Relaxed crystal structures

MgBeF4 (I-4), relaxed in HSE06:
{"group": "I-4", "cell": {"a": 5.528, "c": 7.853}, "sites": [["Mg", "2a", 0, 0, 0], ["Be", "2c", 0, 0.5, 0.25], ["F", "8g", 0.0305, 0.2736, 0.1365]]}

MgBe2F6 (C2/c), relaxed in HSEsol:
{"group": "I2/a", "cell": {"a": 9.423, "b": 4.559, "c": 10.825, "beta": 89.44}, "sites": [["Mg", "4e", 0.25, 0.9914, 0], ["Be", "8f", 0.0008, 0.3085, 0.1717], ["F", "8f", 0.997, 0.1407, 0.2972], ["F", "8f", 0.1346, 0.2256, 0.0994], ["F", "8f", 0.8684, 0.2351, 0.0978]]}

MgBeAlF7 (P213), relaxed in HSE06:
{"group": "P2_13", "cell": {"a": 8.189}, "sites": [["Al", "4a", 0.0287, 0.0287, 0.0287], ["Mg", "4a", 0.3734, 0.3734, 0.3734], ["Be", "4a", 0.6124, 0.6124, 0.6124], ["F", "4a", 0.5046, 0.5046, 0.5046], ["F", "12b", 0.43, 0.4053, 0.1555], ["F", "12b", 0.6306, 0.5352, 0.785]]}

MgBeF4 (I41/a), relaxed in HSE06:
{"group": "I4_1/a", "origin": 2, "cell": {"a": 4.517, "c": 10.928}, "sites": [["Mg", "4b", 0, 0.25, 0.625], ["Be", "4a", 0, 0.25, 0.125], ["F", "16f", 0.1708, -0.0049, 0.1928]]}

CsMgBeClF4 (F-43m), relaxed in HSE06:
{"group": "F-43m", "cell": {"a": 8.031}, "sites": [["Mg", "4a", 0, 0, 0], ["Be", "4c", 0.25, 0.25, 0.25], ["Cs", "4b", 0.5, 0.5, 0.5], ["Cl", "4d", 0.75, 0.75, 0.75], ["F", "16e", 0.1381, 0.1381, 0.1381]]}

CsMgBeClF4 (R3m), relaxed in HSE06:
{"group": "R3m", "cell": {"a": 5.931, "c": 12.762}, "sites": [["Mg", "3a", 0, 0, 0], ["Be", "3a", 0, 0, 0.2754], ["Cs", "3a", 0, 0, 0.535], ["Cl", "3a", 0, 0, 0.8052], ["F", "3a", 0, 0, 0.1544], ["F", "9b", 0.191, 0.382, 0.9868]]}

MgBe2F6 (P43212), relaxed in HSE06:
{"group": "P4_32_12", "cell": {"a": 7.845, "c": 8.578}, "sites": [["Mg", "4a", 0.4249, 0.4249, 0], ["Be", "8b", 0.3439, 0.1121, 0.2592], ["F", "8b", 0.4534, 0.1078, 0.4095], ["F", "8b", 0.1539, 0.1049, 0.3008], ["F", "8b", 0.3825, 0.2758, 0.1653]]}

MgBe2F6 (C2), relaxed in HSE06:
{"group": "C2", "cell": {"a": 9.454, "b": 4.732, "c": 5.568, "beta": 88.35}, "sites": [["Mg", "2a", 0, 0.48, 0], ["Be", "4c", 0.2556, 0.2968, 0.3447], ["F", "4c", 0.1284, 0.2736, 0.1793], ["F", "4c", 0.1081, 0.7045, 0.7883], ["F", "4c", 0.2703, 0.6108, 0.4269]]}

MgBe2F6 (I4/mmm), relaxed in HSE06:
{"group": "I4/mmm", "cell": {"a": 9.082, "c": 9.477}, "sites": [["Mg", "4d", 0, 0.5, 0.25], ["Be", "8i", 0.2376, 0, 0], ["F", "8h", 0.1397, 0.1397, 0], ["F", "16n", 0, 0.3354, 0.1329]]}

MgBeGaF7 (P213), relaxed in HSE06:
{"group": "P2_13", "cell": {"a": 8.355}, "sites": [["Ga", "4a", 0.0301, 0.0301, 0.0301], ["Mg", "4a", 0.3753, 0.3753, 0.3753], ["Be", "4a", 0.6099, 0.6099, 0.6099], ["F", "4a", 0.5041, 0.5041, 0.5041], ["F", "12b", 0.4323, 0.4027, 0.161], ["F", "12b", 0.6338, 0.5327, 0.7775]]}

MgBeAlF7 (Cmce), relaxed in HSE06:
{"group": "Cmce", "cell": {"a": 6.854, "b": 10.508, "c": 12.605}, "sites": [["Mg", "8e", 0.25, 0.1153, 0.25], ["Al", "8c", 0.25, 0.25, 0], ["Be", "8f", 0, 0.3671, 0.3255], ["F", "8f", 0, 0.241, 0.259], ["F", "8f", 0, 0.4922, 0.258], ["F", "8f", 0, 0.2889, 0.0214], ["F", "16g", 0.2383, 0.131, 0.1001], ["F", "16g", 0.1832, 0.3643, 0.3961]]}

MgBeAlF7 (P21/c), relaxed in HSE06:
{"group": "P2_1/c", "cell": {"a": 8.166, "b": 9.623, "c": 8.525, "beta": 109.71}, "sites": [["Al", "4e", 0.2239, 0.4063, 0.7545], ["Mg", "4e", 0.4197, 0.3926, 0.2062], ["Be", "4e", 0.1189, 0.3994, 0.3451], ["F", "4e", 0.1336, 0.3892, 0.5302], ["F", "4e", 0.1031, 0.2489, 0.2715], ["F", "4e", 0.9559, 0.4848, 0.2476], ["F", "4e", 0.2828, 0.4655, 0.3249], ["F", "4e", 0.4049, 0.2029, 0.254], ["F", "4e", 0.3121, 0.4185, 0.9773], ["F", "4e", 0.652, 0.4453, 0.2662]]}
